Relaxed structures: amorphous SiO2/HfO2 with an oxide layer of 75% Be and 25% Ba

Each slab has the added oxide between SiO2 below and HfO2 above. Learned potentials melted, quenched and relaxed it. DFT then relaxed only its middle, for up to 12 steps.

A slab (Ba2Be6Hf24O104Si24), relaxed in r2SCAN:
160
Lattice="10.5 0 0 0 10.5 0 0 0 28" pbc="T T F"
O 7.79 6.24 5.199
O 10.41 6.859 5.189
O 4.939 6.402 5.25
O 6.233 4.165 5.424
O 9.533 4.225 5.529
O 2.525 7.428 5.573
O 0.733 9.463 5.56
O 2.498 0.951 5.739
O 10.414 1.648 5.845
O 7.831 2.153 5.82
Si 6.339 5.727 5.754
Si 9.263 5.832 5.781
Si 0.988 7.881 5.909
O 5.089 1.95 5.982
Si 1.001 0.464 6.186
Si 6.422 2.822 6.291
Si 9.294 2.764 6.255
Si 3.802 6.824 6.365
Si 3.625 1.691 6.65
O 2.949 3.075 7.137
O 4.55 7.909 7.331
O 3.467 5.588 7.399
O 6.349 5.993 7.36
O 9.305 6.053 7.405
O 0.857 7.606 7.511
O 1.061 4.887 7.748
O 0.977 0.293 7.792
O 7.126 8.416 7.835
O 3.947 0.714 7.884
O 9.174 3.035 7.878
O 6.599 3.22 7.878
Si 2.572 4.368 8.011
Si 0.24 6.236 8.141
Si 5.906 7.375 8.066
O 9.079 9.995 8.524
O 6.504 0.295 8.629
Si 7.905 3.385 8.855
Si 7.565 9.588 8.854
Si 0.077 10.207 8.964
Si 4.987 0.632 9.203
O 2.804 4.173 9.545
O 5.505 6.965 9.554
O 8.01 4.772 9.687
O 0.172 6.516 9.706
O 8.005 2.238 10.041
O 4.924 1.972 10.102
O 4.542 9.943 10.26
O 7.586 9.105 10.362
O 0.562 10.017 10.392
Si 2.783 4.629 11.073
Si 5.282 6.619 11.088
Si 7.93 5.109 11.278
O 3.92 5.747 11.281
Si 0.265 6.253 11.289
Be 4.422 2.457 11.411
Si 8.152 2.206 11.648
O 1.294 5.039 11.552
O 6.552 5.805 11.659
O 3.119 3.251 11.807
O 9.235 5.948 11.758
Si 4.459 9.355 11.773
O 5.208 7.943 11.955
O 9.618 1.755 12.141
O 0.805 7.529 12.078
O 2.907 9.086 12.116
O 7.869 3.733 12.15
Ba 9.223 9.407 12.216
O 7.171 1.208 12.453
O 4.87 2.268 12.908
O 5.124 10.227 12.976
Si 2.003 8.138 13.07
Si 5.865 1.08 13.442
O 1.284 1.51 13.491
Si 10.236 1.929 13.698
Hf 2.889 2.507 13.82
O 2.837 6.952 13.783
O 10.11 3.502 14.071
O 1.22 8.987 14.151
O 2.218 4.202 14.558
Be 0.634 4.48 14.568
O 8.808 9.004 14.636
O 9.402 1.047 14.723
O 6.185 1.371 14.984
Ba 7.506 3.865 15.01
O 6.811 6.414 15.015
O 3.542 1.504 15.31
O 0.417 5.793 15.316
Hf 2.579 6.066 15.556
Be 1.27 8.942 15.645
Be 9.394 10.227 15.598
Be 5.488 6.856 15.686
Hf 7.657 8.033 15.805
O 4.45 5.878 16.24
O 5.622 8.347 16.209
O 0.577 10.129 16.359
O 1.98 7.834 16.552
Hf 4.913 1.69 16.727
O 9.087 4.223 16.94
O 5.566 3.538 16.972
O 9.001 7.217 17.035
O 8.434 9.793 16.973
O 1.871 5.07 17.293
Hf 10.356 5.696 17.297
O 5.678 0.094 17.609
O 3.039 1.891 17.849
Be 7.315 0.177 17.871
Hf 1.483 0.458 17.899
O 7.817 1.616 18.061
O 6.521 6.936 18.12
Hf 5.437 5.178 18.214
O 0.429 2.055 18.303
Hf 5.418 8.581 18.298
Hf 8.812 3.126 18.591
Hf 2.001 3.512 18.579
Hf 9.167 8.582 18.563
O 3.109 9.63 18.639
O 3.998 7.065 18.668
Hf 2.206 7.813 18.664
O 0.266 7.163 18.751
O 7.21 4.421 19.046
O 0.242 9.775 19.039
O 3.744 4.43 19.089
O 0.134 4.461 19.061
O 7.284 9.463 19.074
O 1.95 3.209 20.686
O 5.448 3.208 20.686
O 8.949 3.208 20.687
O 1.947 8.459 20.687
O 5.449 8.459 20.689
O 8.949 8.459 20.689
O 1.95 0.484 20.882
O 5.452 0.483 20.882
O 8.949 0.482 20.887
O 1.953 5.734 20.879
O 5.449 5.733 20.883
O 8.95 5.732 20.886
Hf 0.201 4.62 21.17
Hf 3.7 4.619 21.171
Hf 7.198 4.62 21.171
Hf 0.2 9.869 21.174
Hf 3.7 9.871 21.171
Hf 7.199 9.869 21.176
Hf 1.951 1.956 22.269
Hf 5.45 1.954 22.27
Hf 8.95 1.955 22.271
Hf 1.951 7.204 22.269
Hf 5.449 7.204 22.272
Hf 8.951 7.204 22.272
O 0.201 3.246 22.64
O 3.7 3.248 22.642
O 7.196 3.246 22.642
O 0.2 8.494 22.644
O 3.696 8.498 22.641
O 7.199 8.497 22.647
O 0.201 0.807 22.696
O 3.701 0.807 22.696
O 7.199 0.807 22.701
O 0.203 6.054 22.695
O 3.701 6.057 22.698
O 7.198 6.058 22.696

A slab (Ba2Be6Hf24O104Si24), relaxed in r2SCAN:
160
Lattice="10.5 0 0 0 10.5 0 0 0 28" pbc="T T F"
O 8.519 3.264 5.34
O 7.074 5.351 5.269
O 4.987 6.878 5.429
O 9.658 9.838 5.461
O 0.181 1.954 5.609
O 0.359 4.674 5.621
O 10.15 7.222 5.632
O 5.812 2.971 5.707
O 3.707 4.437 5.744
O 2.232 6.563 5.699
O 7.643 7.976 5.71
Si 7.146 3.866 5.938
Si 6.57 6.749 5.92
Si 9.993 3.36 6.032
Si 3.713 6.039 6.092
Si 9.18 8.419 6.137
Si 0.732 6.16 6.201
Si 0.029 0.477 6.26
O 3.584 1.677 6.352
Si 4.358 3.107 6.441
O 1.559 10.446 6.469
Si 2.772 0.63 7.311
O 6.54 6.491 7.508
O 9.819 3.483 7.643
O 7.267 3.893 7.562
O 9.779 0.637 7.705
O 3.912 6.239 7.696
O 0.684 6.24 7.831
O 9.44 8.628 7.756
O 3.672 9.899 7.912
O 4.418 3.445 8.012
O 2.139 1.494 8.539
Si 8.556 4.02 8.517
Si 5.299 6.483 8.52
O 8.817 5.601 8.84
Si 9.726 9.904 8.781
O 5.136 7.951 9.146
Si 10.396 5.988 9.227
Si 3.754 8.89 9.237
O 2.402 8.086 9.415
Si 4.593 3.836 9.538
O 5.283 5.345 9.699
O 8.372 10.047 9.686
O 8.609 3.23 9.886
Be 1.017 8.383 9.937
O 0.427 9.874 9.862
Si 2.208 2.183 9.992
O 0.42 4.71 10.048
O 3.043 3.649 10.073
O 10.443 7.291 10.176
O 5.61 2.926 10.354
O 0.704 2.199 10.589
Be 10.027 3.479 10.559
O 4.106 9.549 10.681
O 3.04 1.359 11.088
Si 8.056 10.467 11.205
O 6.623 0.689 11.257
Be 0.271 0.828 11.353
Ba 7.375 6.708 11.475
O 9.152 1.119 11.743
Si 6.144 2.169 11.678
O 9.818 3.699 12.158
Si 4.035 9.028 12.203
O 8.074 9.173 12.174
Ba 1.68 4.656 12.313
O 7.325 2.951 12.439
O 2.801 7.946 12.481
O 0.985 0.249 12.576
Si 3.466 1.372 12.653
O 4.943 2.062 12.721
O 5.38 8.288 12.714
Si 8.876 2.555 12.755
O 3.707 10.34 13.115
O 2.646 2.392 13.607
Be 8.18 9.429 13.711
O 6.29 6.042 13.868
Si 0.529 10.2 13.996
Si 2.381 7.771 14.068
O 9.407 10.153 14.158
O 9.164 2.232 14.259
O 1.919 6.234 14.319
O 1.113 8.726 14.357
Hf 5.658 7.815 14.732
O 7.196 9.1 14.821
O 4.823 4.026 14.93
O 3.689 8.139 14.94
Si 6.078 5.001 15.13
Be 9.515 1.063 15.153
O 0.672 0.603 15.369
Hf 3.421 2.73 15.518
O 7.421 4.247 15.533
Be 1.998 5.544 15.674
O 3.37 0.857 15.921
O 1.994 4.025 16.087
O 5.768 6.179 16.295
O 8.914 0.839 16.604
O 5.594 8.673 16.671
O 5.872 0.774 16.774
O 9.416 6.19 16.878
O 2.472 6.253 16.918
O 9.202 8.87 16.871
Hf 7.375 9.838 16.969
O 2.178 9.161 17.113
Hf 0.353 9.96 17.146
Hf 4.042 9.964 17.134
Hf 8.354 4.58 17.236
O 4.029 3.098 17.616
O 9.897 3.434 17.627
Hf 2.491 4.528 18.088
Hf 5.66 7.09 18.249
Hf 5.619 1.964 18.34
O 7.333 3.053 18.255
Hf 9.122 7.407 18.34
Hf 9.083 1.837 18.387
O 7.286 8.336 18.414
Hf 2.178 7.519 18.453
O 4.066 8.264 18.595
O 0.278 0.652 18.686
O 7.516 5.807 18.729
O 0.386 8.382 18.655
O 4.201 0.506 18.806
O 7.485 0.485 18.792
O 4.011 5.633 18.825
O 0.957 5.635 18.858
O 2.283 1.729 20.455
O 5.788 1.726 20.455
O 9.285 1.729 20.458
O 2.282 6.98 20.457
O 5.787 6.976 20.452
O 9.288 6.977 20.452
O 5.786 4.449 20.645
O 5.787 9.698 20.648
O 9.285 9.7 20.649
O 9.287 4.449 20.654
O 2.286 4.45 20.652
O 2.285 9.702 20.654
Hf 0.534 0.316 20.941
Hf 4.037 0.314 20.937
Hf 7.536 0.316 20.939
Hf 0.536 5.566 20.94
Hf 4.036 5.564 20.936
Hf 7.537 5.564 20.935
Hf 2.286 2.978 22.041
Hf 5.786 2.978 22.038
Hf 9.285 2.978 22.044
Hf 2.285 8.228 22.042
Hf 5.786 8.226 22.038
Hf 9.285 8.227 22.038
O 0.535 1.683 22.416
O 4.035 1.681 22.41
O 7.536 1.683 22.414
O 0.533 6.933 22.415
O 4.038 6.931 22.41
O 7.537 6.932 22.408
O 0.536 4.126 22.468
O 4.037 4.123 22.463
O 7.532 4.126 22.465
O 0.533 9.376 22.466
O 4.037 9.373 22.465
O 7.534 9.374 22.465

A slab (Ba2Be6Hf24O104Si24), relaxed in r2SCAN:
160
Lattice="10.5 0 0 0 10.5 0 0 0 28" pbc="T T F"
O 1.726 0.815 5.298
O 8.563 4.352 5.352
O 8.873 7.211 5.431
O 9.904 9.843 5.419
O 4.494 1.259 5.497
O 7.326 1.817 5.622
O 9.898 2.016 5.656
O 2.766 3.223 5.679
O 5.592 3.574 5.903
Si 0.227 0.651 5.96
Si 2.967 1.622 5.99
Si 8.563 2.838 6.037
Si 8.208 5.837 6.008
O 6.58 5.995 5.96
Si 5.797 2.002 6.165
O 1.761 5.754 6.184
Si 9.53 8.482 6.247
Si 2.728 4.519 6.633
Si 5.654 4.928 6.769
O 0.451 7.987 6.801
O 4.114 5.325 6.894
Si 1.43 6.865 7.335
O 8.553 8.902 7.46
O 0.432 0.506 7.576
O 2.876 1.287 7.585
O 8.64 5.703 7.579
O 5.712 1.647 7.736
O 8.455 3.114 7.651
O 2.188 3.916 8.048
O 2.737 7.598 7.965
O 4.404 9.61 7.998
O 6.353 4.644 8.215
Si 7.969 4.474 8.425
Si 5.325 0.318 8.574
Si 1.719 0.686 8.56
O 0.811 6.047 8.587
Si 3.353 8.751 8.918
O 6.681 10.021 8.878
Si 8.082 9.222 8.958
O 2.108 9.764 9.194
Si 1.628 4.828 9.338
O 7.971 7.787 9.747
O 4.556 1.054 9.797
O 1.378 1.581 9.859
O 8.421 4.418 9.918
O 9.074 10.099 9.901
O 2.93 5.299 10.172
O 3.998 8.374 10.341
O 0.622 4.175 10.47
Si 7.926 7.582 11.34
Si 4.464 0.802 11.368
Si 1.44 1.058 11.401
Si 8.034 4.547 11.448
Si 9.424 10.137 11.483
O 6.508 4.176 11.664
Si 3.375 5.706 11.695
O 5.256 9.985 11.714
O 0.521 10.254 11.656
O 4.734 6.553 11.751
O 2.938 0.785 11.874
O 8.317 6.089 11.852
Si 4.854 8.28 11.85
Si 0.261 3.716 11.998
O 6.566 8.038 11.969
O 9.073 8.587 12.063
O 5.248 1.968 12.194
O 9.05 3.455 12.165
O 8.632 0.715 12.336
O 0.789 2.229 12.302
O 3.908 4.269 12.401
O 2.215 6.468 12.464
Si 5.328 3.53 12.559
Be 8.703 1.991 13.144
Be 0.908 6.173 13.141
O 0.579 4.683 13.177
O 4.474 8.429 13.436
Be 9.301 8.14 13.67
O 10.272 6.993 13.823
O 5.914 3.678 14.085
Ba 5.971 10.497 14.209
Ba 5.958 6.564 14.35
O 8.201 2.18 14.552
O 8.237 8.472 14.687
Be 7.563 3.588 14.899
O 8.341 5.039 14.867
Be 9.503 6.133 14.859
O 4.101 1.887 15.017
Be 4.858 3.159 15.136
O 4.708 4.045 16.345
O 9.707 6.65 16.37
O 7.158 3.376 16.52
O 4.442 10.158 16.53
O 9.637 10.417 16.498
O 4.434 6.916 16.557
O 1.923 10.281 16.585
O 7.136 10.398 16.585
Hf 3.151 1.443 16.704
O 2.14 3.374 16.717
O 9.693 3.36 16.664
O 1.948 6.85 16.654
O 7.18 6.856 16.735
Hf 8.413 8.669 16.723
Hf 8.522 1.622 16.846
Hf 8.481 5.07 17.014
Hf 3.196 8.582 17.026
Hf 3.19 5.197 17.072
O 4.649 1.727 18.042
Hf 0.607 3.312 18.123
Hf 5.79 3.45 18.101
Hf 0.508 6.838 18.096
Hf 0.506 10.355 18.08
Hf 5.794 10.378 18.109
Hf 5.777 6.914 18.177
O 9.885 8.544 18.166
O 9.894 1.581 18.369
O 9.915 5.131 18.44
O 1.899 1.552 18.538
O 7.163 1.663 18.516
O 4.586 5.165 18.531
O 4.599 8.614 18.48
O 7.14 8.682 18.524
O 1.891 5.124 18.616
O 7.136 5.066 18.586
O 1.892 8.609 18.589
O 0.75 3.368 20.242
O 6 3.368 20.248
O 0.748 6.87 20.243
O 5.997 6.871 20.248
O 0.747 10.368 20.243
O 5.996 10.369 20.249
O 3.279 3.369 20.441
O 8.527 3.37 20.445
O 3.276 6.869 20.442
O 8.525 6.872 20.446
O 3.275 10.369 20.442
O 8.524 10.37 20.446
Hf 2.164 1.619 20.726
Hf 7.414 1.62 20.734
Hf 2.166 5.117 20.727
Hf 7.415 5.12 20.732
Hf 2.163 8.619 20.727
Hf 7.412 8.62 20.735
Hf 4.75 3.368 21.832
Hf 10.002 3.369 21.83
Hf 4.748 6.868 21.832
Hf 10.001 6.87 21.829
Hf 4.747 10.369 21.833
Hf 10.001 10.369 21.83
O 0.796 1.62 22.197
O 6.045 1.619 22.205
O 0.796 5.117 22.197
O 6.045 5.118 22.202
O 0.796 8.62 22.2
O 6.044 8.619 22.207
O 3.603 1.62 22.255
O 8.855 1.62 22.258
O 3.604 5.119 22.256
O 8.857 5.122 22.257
O 3.603 8.619 22.254
O 8.856 8.621 22.259

A slab (Ba2Be6Hf24O104Si24), relaxed in r2SCAN:
160
Lattice="10.5 0 0 0 10.5 0 0 0 28" pbc="T T F"
O 9.453 1.031 5.266
O 2.692 1.472 5.278
O 0.976 9.902 5.258
O 3.265 4.152 5.501
O 4.354 6.725 5.524
O 9.105 8.671 5.465
O 3.424 9.337 5.451
O 8.498 3.562 5.647
Si 9.963 10.041 5.777
O 0.69 3.065 5.896
O 5.934 4.643 5.936
Si 2.359 10.477 5.873
Si 2.338 2.895 6.029
O 8.193 6.123 5.991
Si 9.647 2.476 6.061
Si 4.397 5.188 6.139
Si 4.208 8.184 6.271
Si 7.524 4.675 6.376
O 5.645 8.907 6.55
Si 8.807 7.499 6.598
O 9.979 10.101 7.4
O 2.252 0.192 7.505
O 10.143 7.243 7.461
O 9.347 2.107 7.624
O 2.799 2.696 7.585
O 3.351 7.867 7.624
O 3.961 5.355 7.707
O 7.769 8.031 7.705
Si 6.704 9.219 7.735
O 7.481 0.161 7.751
O 10.089 4.463 7.841
O 7.533 4.379 7.962
Si 9.003 0.622 8.181
Si 2.952 1.328 8.45
Si 10.45 5.946 8.357
Si 3.072 6.487 8.46
O 1.5 6.109 8.593
O 4.458 0.77 8.713
Si 8.813 4.341 8.948
O 5.96 9.238 9.168
O 9.365 5.843 9.588
O 9.143 0.409 9.801
O 2.014 1.346 9.777
Si 5.416 0.097 9.918
O 3.719 6.796 9.875
O 8.576 3.244 10.017
O 6.638 1.147 10.272
Si 8.017 0.752 11.048
Ba 0.249 9.017 10.991
Si 1.541 2.033 11.193
O 0.421 3.152 11.193
Be 9.361 3.193 11.323
O 4.534 4.715 11.321
Si 4.117 6.292 11.337
O 4.887 10.052 11.34
O 2.877 2.715 11.768
O 7.778 9.848 11.828
O 5.242 7.198 12.009
O 0.941 0.816 12.139
O 8.784 1.77 12.084
O 2.669 6.474 12.119
O 9.091 4.534 12.262
Si 4.033 3.611 12.402
Be 10.236 5.558 12.51
O 9.881 7.087 12.499
Hf 6.027 8.903 12.622
O 5.067 2.511 12.959
Si 8.218 4.422 13.643
O 6.687 4.569 13.628
O 0.868 5.185 13.555
Si 2.383 5.765 13.556
O 7.474 7.767 13.614
Hf 10.282 1.544 13.74
O 3.463 4.536 13.654
Si 8.967 7.285 13.848
O 5.072 8.944 14.351
Si 5.008 1.943 14.47
O 9.04 3.221 14.455
O 8.919 5.734 14.525
O 6.29 0.888 14.711
O 1.084 0.22 14.812
O 3.707 1.061 14.83
O 1.058 2.657 14.838
O 2.655 6.793 14.751
O 9.039 0.455 14.91
O 9.812 8.212 14.866
Be 2.193 1.326 15.229
Ba 5.528 6.18 15.155
Be 7.724 1.148 15.322
O 5.166 3.167 15.506
Hf 0.05 4.408 15.524
Be 1.606 7.195 15.771
Hf 10.395 9.67 15.985
Hf 5.346 9.886 16.066
O 0.625 6.18 16.282
O 1.476 8.458 16.718
O 6.717 8.637 16.702
O 7.577 1.659 16.76
O 2.228 1.432 16.927
O 1.637 3.967 16.946
O 6.716 4.801 17.063
O 9.525 4.305 17.208
Hf 5.953 2.962 17.301
O 5.144 1.038 17.435
O 3.975 9.446 17.502
Si 1.166 2.51 17.578
O 10.262 1.784 17.688
O 9.295 9.784 17.684
Be 0.219 6.445 17.757
O 3.751 6.451 17.781
O 9.288 6.829 18.12
Hf 2.691 8.192 18.327
Hf 7.858 8.316 18.337
Hf 8.478 1.107 18.432
O 4.255 3.29 18.378
Hf 2.93 4.799 18.413
Hf 8.127 5.027 18.39
Hf 3.443 0.956 18.459
O 7.35 2.986 18.936
O 1.43 6.434 18.863
O 1.799 2.833 19.031
O 6.921 6.63 18.996
O 2.008 10.041 19
O 7.143 10.123 19.007
O 3.013 1.276 20.58
O 8.264 1.275 20.582
O 3.013 4.769 20.578
O 8.262 4.772 20.583
O 3.011 8.275 20.575
O 8.26 8.273 20.581
O 0.485 1.278 20.776
O 5.735 1.271 20.77
O 0.483 4.774 20.774
O 5.734 4.768 20.775
O 0.483 8.275 20.776
O 5.733 8.269 20.772
Hf 1.602 3.026 21.064
Hf 6.852 3.02 21.063
Hf 1.597 6.524 21.06
Hf 6.848 6.519 21.064
Hf 1.599 10.026 21.062
Hf 6.85 10.021 21.063
Hf 4.267 1.269 22.163
Hf 9.516 1.275 22.167
Hf 4.264 4.767 22.164
Hf 9.515 4.772 22.167
Hf 4.262 8.269 22.161
Hf 9.512 8.273 22.166
O 2.972 3.024 22.539
O 8.221 3.023 22.54
O 2.968 6.524 22.531
O 8.217 6.526 22.538
O 2.969 10.021 22.535
O 8.218 10.023 22.538
O 0.164 3.026 22.593
O 5.414 3.016 22.589
O 0.16 6.522 22.589
O 5.409 6.518 22.587
O 0.16 10.025 22.587
O 5.411 10.02 22.585

A slab (Ba2Be6Hf24O104Si24), relaxed in r2SCAN:
160
Lattice="10.5 0 0 0 10.5 0 0 0 28" pbc="T T F"
O 9.097 1.572 5.127
O 8.231 4.339 5.215
O 7.171 6.848 5.217
O 8.261 9.441 5.272
O 0.413 10.182 5.516
Si 9.341 0.075 5.778
Si 8.939 3.014 5.919
O 5.529 4.785 5.887
Si 7.1 5.345 5.897
Si 7.196 8.347 5.905
O 5.653 8.899 5.922
O 3.192 10.084 5.868
O 5.599 0.946 6.101
O 2.897 3.779 6.34
O 10.487 3.394 6.429
Si 4.717 10.113 6.488
Si 1.708 10.411 6.5
O 1.726 1.472 6.938
O 7.702 2.66 6.942
Si 4.393 4.19 6.946
Si 1.526 3.075 7.004
Si 6.295 1.896 7.239
O 9.164 0.213 7.396
O 7.702 8.119 7.434
O 7.541 5.536 7.457
O 5.116 2.912 7.641
O 1.435 9.415 7.756
O 4.487 10.1 8.097
O 4.138 5.215 8.178
O 6.744 0.899 8.431
Si 7.386 6.855 8.401
O 1.603 3.578 8.537
Si 8.28 0.438 8.716
O 5.848 6.997 8.9
Si 1.538 9.158 9.329
Si 5.023 5.739 9.46
O 8.958 1.568 9.661
O 8.18 9.634 9.699
Si 4.354 9.899 9.689
O 8.15 6.58 9.772
O 3.061 8.932 9.847
O 0.698 7.875 9.869
Si 1.327 3.839 10.079
O 0.935 10.476 10.078
O 6.091 4.802 10.177
O 3.978 0.746 10.541
O 0.049 4.819 10.519
O 5.658 9.332 10.458
O 4.017 6.421 10.554
Be 7.264 5.678 10.725
O 2.63 4.333 10.891
O 0.693 2.616 10.983
Si 7.15 9.633 10.953
Si 8.694 1.513 11.248
Si 0.6 7.595 11.464
O 7.316 0.681 11.597
Si 3.107 5.689 11.637
Si 0.797 0.087 11.685
Si 10.18 3.74 11.723
O 8.714 3.028 11.813
O 1.831 6.674 11.987
O 9.814 0.637 12.103
Si 3.634 0.91 12.114
O 9.744 7.073 12.074
O 7.364 5.989 12.24
O 7.605 8.689 12.173
O 0.9 9.036 12.246
O 2.026 0.836 12.395
O 4.194 2.342 12.637
Si 8.242 7.223 12.678
O 3.773 5.57 13.092
O 4.236 10.258 13.098
O 0.191 4.166 13.157
Si 4.156 2.778 14.192
Ba 2.867 7.973 14.225
Be 4.604 5.304 14.345
O 8.41 7.501 14.272
Ba 8.027 0.033 14.39
Be 4.556 0.053 14.559
O 2.647 3.123 14.626
O 5.181 3.907 14.704
Hf 0.864 3.876 14.979
O 4.815 1.507 15.059
Be 9.239 6.859 15.336
O 10.3 5.696 15.399
O 10.39 2.292 15.527
O 4.441 6.283 15.514
O 4.654 9.398 15.512
O 10.102 10.033 15.639
O 7.706 2.371 15.909
Be 0.166 0.933 16.28
Be 9.128 2.549 16.553
Hf 5.907 2.442 16.684
O 1.577 4.481 16.905
O 9.207 7.447 16.856
O 1.483 0.319 16.997
O 6.831 0.323 16.964
O 6.748 4.433 17.011
O 1.329 7.568 17.077
Hf 5.288 5.776 17.197
O 6.288 7.636 17.239
Hf 0.069 9.175 17.321
Hf 5.341 9.531 17.343
O 9.429 3.908 17.471
Hf 10.479 5.736 17.45
O 9.509 1.202 17.583
O 4.382 3.768 17.557
O 4.455 0.972 17.767
Hf 2.668 0.545 18.547
Hf 2.701 4.17 18.514
O 3.789 6.084 18.498
O 3.745 9.104 18.463
Hf 7.976 0.532 18.607
Hf 7.829 7.609 18.588
Hf 7.866 4.293 18.654
Hf 2.511 7.586 18.718
O 9.076 9.265 18.676
O 6.952 2.384 18.89
O 9.067 5.98 18.916
O 1.893 2.376 19.043
O 1.312 5.814 19.127
O 6.553 5.883 19.136
O 1.302 9.345 19.13
O 6.606 9.381 19.146
O 2.572 0.613 20.761
O 7.824 0.62 20.768
O 2.574 4.116 20.762
O 7.824 4.11 20.767
O 2.573 7.614 20.766
O 7.823 7.614 20.767
O 0.045 0.614 20.956
O 5.296 0.616 20.957
O 0.046 4.116 20.959
O 5.296 4.114 20.96
O 0.045 7.615 20.96
O 5.297 7.614 20.961
Hf 1.16 2.365 21.243
Hf 1.161 5.866 21.248
Hf 1.161 9.365 21.247
Hf 6.41 9.366 21.248
Hf 6.413 2.365 21.253
Hf 6.41 5.863 21.25
Hf 3.824 0.613 22.346
Hf 3.824 4.112 22.349
Hf 3.825 7.613 22.35
Hf 9.076 0.614 22.351
Hf 9.076 4.113 22.352
Hf 9.075 7.614 22.351
O 2.53 2.365 22.716
O 7.781 2.367 22.73
O 2.53 5.865 22.723
O 7.781 5.866 22.723
O 2.53 9.368 22.721
O 7.781 9.368 22.721
O 4.971 2.362 22.775
O 10.224 2.363 22.772
O 4.972 5.863 22.775
O 10.222 5.864 22.774
O 4.971 9.364 22.772
O 10.222 9.365 22.774

A slab (Ba2Be6Hf24O104Si24), relaxed in r2SCAN:
160
Lattice="10.5 0 0 0 10.5 0 0 0 28" pbc="T T F"
O 8.393 4.509 5.081
O 8.244 7.063 5.071
O 7.973 9.884 5.155
O 0.347 5.81 5.292
O 7.394 2.097 5.423
O 5.726 4.216 5.556
O 3.001 4.612 5.585
Si 9.213 5.822 5.607
O 9.852 1.128 5.759
Si 8.248 0.815 5.931
Si 7.237 3.66 5.859
Si 8.273 8.459 5.912
O 0.649 3.451 6.002
Si 1.443 4.853 6.095
O 4.195 2.248 6.192
Si 4.308 3.884 6.279
O 9.821 8.393 6.349
Si 0.405 1.994 6.639
O 1.873 1.411 6.89
O 9.158 5.789 7.234
O 1.326 9.439 7.159
Si 3.43 1.327 7.279
O 7.431 8.527 7.327
O 3.8 10.243 7.384
O 7.784 0.582 7.485
O 7.485 3.846 7.472
O 1.698 5.361 7.626
Si 0.031 8.687 7.752
O 4.382 4.26 7.883
O 3.086 7.684 7.946
O 10.147 2.132 8.035
Si 2.68 9.255 8.007
Si 8.338 4.94 8.33
Si 7.905 9.722 8.366
Si 1.965 6.646 8.565
O 0.535 7.417 8.622
O 9.495 9.501 8.696
O 3.798 1.893 8.752
Si 3.856 3.449 9.2
O 9.193 4.024 9.383
O 7.633 5.965 9.412
Si 9.605 2.456 9.492
O 6.825 9.508 9.507
O 2.539 9.787 9.557
O 2.408 3.783 9.701
O 8.429 1.466 10.039
O 2.549 6.362 10.014
O 4.947 3.711 10.366
Be 1.24 3.774 10.549
O 4.957 7.59 10.599
O 0.261 2.453 10.653
Si 6.181 9.01 10.914
Si 7.691 6.254 11.033
Si 3.233 9.803 11.025
Si 3.521 7.077 11.093
O 4.833 9.979 11.144
Si 7.783 1.198 11.525
O 7.15 7.745 11.519
Si 5.804 3.751 11.701
O 2.763 8.403 11.702
O 6.692 2.401 11.806
O 0.776 4.529 11.771
O 6.661 5.137 11.773
O 9.098 6.119 11.762
O 7.161 10.257 11.85
O 2.645 0.512 11.96
O 3.381 5.983 12.317
Be 10.315 5.547 12.481
O 8.928 1.609 12.631
Hf 10.472 2.885 12.715
O 4.905 3.652 13.082
Si 2.372 0.812 13.503
O 1.74 2.348 13.544
O 1.021 6.834 13.579
O 9.919 4.474 13.718
Si 2.616 6.442 13.683
O 1.307 10.269 14.109
Ba 6.439 6.655 14.2
O 3.698 7.434 14.321
Hf 3.544 3.327 14.414
O 3.613 1.149 14.531
Be 0.072 7.39 14.646
Ba 6.895 1.855 14.703
O 2.542 5.079 14.691
O 7.36 4.402 14.916
O 9.213 6.811 15.136
O 9.455 2.388 15.533
Hf 9.123 4.502 15.542
Si 1.408 9.785 15.67
Be 3.689 7.906 15.787
O 0.394 8.505 15.806
O 2.983 9.428 15.924
Be 3.96 0.263 16.05
O 4.537 3.444 16.02
O 5.524 0.23 16.203
Be 2.039 5.517 16.237
O 0.42 5.508 16.543
O 5.144 7.832 16.507
O 1.003 0.572 16.599
O 2.684 6.904 16.638
Hf 9.468 7.394 17.091
O 7.79 6.276 17.178
Hf 9.526 1.664 17.4
O 2.471 4.357 17.368
O 8.096 8.757 17.379
O 3.543 0.892 17.506
O 7.628 1.308 17.625
O 9.263 3.76 17.65
O 6.43 4.217 17.662
Hf 4.502 4.195 17.928
Hf 6.425 7.824 17.933
Hf 5.72 0.739 18.067
Hf 0.733 4.526 18.335
Hf 1.898 0.62 18.524
Hf 3.03 7.477 18.495
O 10.263 10.467 18.6
Hf 7.816 4.929 18.735
O 4.726 6.224 18.713
O 0.624 2.451 18.844
O 4.958 2.498 18.837
O 9.744 5.967 18.82
O 2.169 9.235 18.763
O 5.568 9.388 19.028
O 1.657 6.296 19.212
O 7.01 6.741 19.791
O 9.229 8.004 20.132
O 8.716 3.849 20.255
O 3.573 4.324 20.386
O 3.591 0.945 20.546
O 6.204 0.943 20.495
O 8.911 1.047 20.523
O 6.102 4.39 20.504
O 3.641 7.794 20.51
Hf 9.999 9.854 20.46
O 0.819 4.417 20.729
Hf 0.15 6.413 20.711
Hf 5.081 2.671 20.881
Hf 5.187 6.204 20.911
Hf 10.249 2.615 20.988
O 0.891 0.758 21.053
Hf 4.988 9.884 21.224
O 0.913 8.362 21.259
Hf 7.762 7.626 21.583
O 5.787 8.153 21.713
Hf 7.673 4.318 21.907
O 9.066 6.05 21.919
Hf 2.367 4.42 22.031
O 8.501 9.525 22.022
Hf 7.541 1.004 22.06
Hf 2.467 1.14 22.192
Hf 2.607 7.767 22.168
O 3.714 2.741 22.422
O 6.435 2.757 22.39
O 3.792 6.032 22.43
O 6.636 5.992 22.409
O 8.91 2.674 22.541
O 1.338 6.176 22.472
O 1.236 2.75 22.594
O 3.168 9.722 22.617
O 5.925 0.061 22.799
